Relaxed structures from a DFT study of a free-standing 1.82 nm thick (110) film of WSi2 (I4/mmm); 8 atomic layers

They can include metastable forms, forms that only their symmetry keeps from distorting, and reference structures, such as a clean host or a free molecule. Many lattices were held, and may come from another functional.

A film (16 Si and 8 W atoms), relaxed in PBEsol:
24
Lattice="4.5148 0 0 2.227 3.9273 0 0 0 30.9" pbc="T T F"
Si 1.088 0.634 7.486
Si 5.654 3.294 7.486
W 3.371 1.964 7.633
W 0 0 9.821
Si 2.255 1.313 9.764
Si 4.487 2.614 9.764
Si 1.122 0.653 12.045
Si 5.62 3.274 12.045
W 3.371 1.964 12.062
W 0 0 14.32
Si 2.253 1.312 14.314
Si 4.489 2.615 14.314
Si 1.118 0.651 16.586
W 3.371 1.964 16.58
Si 5.624 3.276 16.586
W 0 0 18.838
Si 2.249 1.31 18.855
Si 4.492 2.617 18.855
Si 1.116 0.65 21.136
W 3.371 1.964 21.079
Si 5.626 3.277 21.136
W 0 0 23.267
Si 2.283 1.33 23.414
Si 4.458 2.597 23.414

A film (16 Si and 8 W atoms), relaxed in r2SCAN:
24
Lattice="4.5148 0 0 2.227 3.9273 0 0 0 30.9" pbc="T T F"
Si 1.089 0.634 7.467
Si 5.653 3.293 7.467
W 3.371 1.964 7.617
Si 2.254 1.313 9.747
Si 4.488 2.615 9.747
W 0 0 9.801
Si 1.121 0.653 12.036
Si 5.621 3.274 12.036
W 3.371 1.964 12.05
W 0 0 14.316
Si 2.253 1.312 14.311
Si 4.489 2.615 14.311
Si 1.118 0.651 16.589
W 3.371 1.964 16.584
Si 5.624 3.276 16.589
W 0 0 18.85
Si 2.25 1.311 18.864
Si 4.492 2.617 18.864
W 3.371 1.964 21.099
Si 1.117 0.651 21.153
Si 5.625 3.276 21.153
W 0 0 23.283
Si 2.282 1.329 23.433
Si 4.46 2.598 23.433
